Relaxed crystal structures

ZnCr2Se2S2 (F-43m), relaxed in r2SCAN:
{"group": "F-43m", "cell": {"a": 10.255}, "sites": [["Zn", "4a", 0, 0, 0], ["Zn", "4d", 0.75, 0.75, 0.75], ["Cr", "16e", 0.3699, 0.3699, 0.3699], ["S", "16e", 0.1339, 0.1339, 0.1339], ["Se", "16e", 0.6152, 0.6152, 0.6152]]}

InCr3S6 (R-3), relaxed in r2SCAN:
{"group": "R-3", "cell": {"a": 6.084, "c": 18.271}, "sites": [["Cr", "3a", 0, 0, 0], ["In", "3b", 0, 0, 0.5], ["Cr", "6c", 0, 0, 0.3257], ["S", "18f", 0.3414, -0.0061, 0.2619]]}

HgAlCrS4 (Imma), relaxed in r2SCAN:
{"group": "Imma", "cell": {"a": 7.258, "b": 7.311, "c": 10.311}, "sites": [["Hg", "4e", 0, 0.25, 0.3734], ["Cr", "4a", 0, 0, 0], ["Al", "4d", 0.25, 0.25, 0.75], ["S", "8h", 0, -0.031, 0.2348], ["S", "8i", 0.2195, 0.25, -0.0161]]}

MgGaCrS4 (Imma), relaxed in r2SCAN:
{"group": "Imma", "cell": {"a": 7.114, "b": 7.211, "c": 10.203}, "sites": [["Ga", "4e", 0, 0.25, 0.3627], ["Cr", "4a", 0, 0, 0], ["Mg", "4d", 0.25, 0.25, 0.75], ["S", "8h", 0, -0.0077, 0.2362], ["S", "8i", 0.2339, 0.25, 0.0001]]}

LiCrGeS4 (Imma), relaxed in r2SCAN:
{"group": "Imma", "cell": {"a": 6.907, "b": 7.174, "c": 10.066}, "sites": [["Ge", "4e", 0, 0.25, 0.3542], ["Cr", "4a", 0, 0, 0], ["Li", "4d", 0.25, 0.25, 0.75], ["S", "8h", 0, -0.009, 0.2381], ["S", "8i", 0.2409, 0.25, -0.001]]}
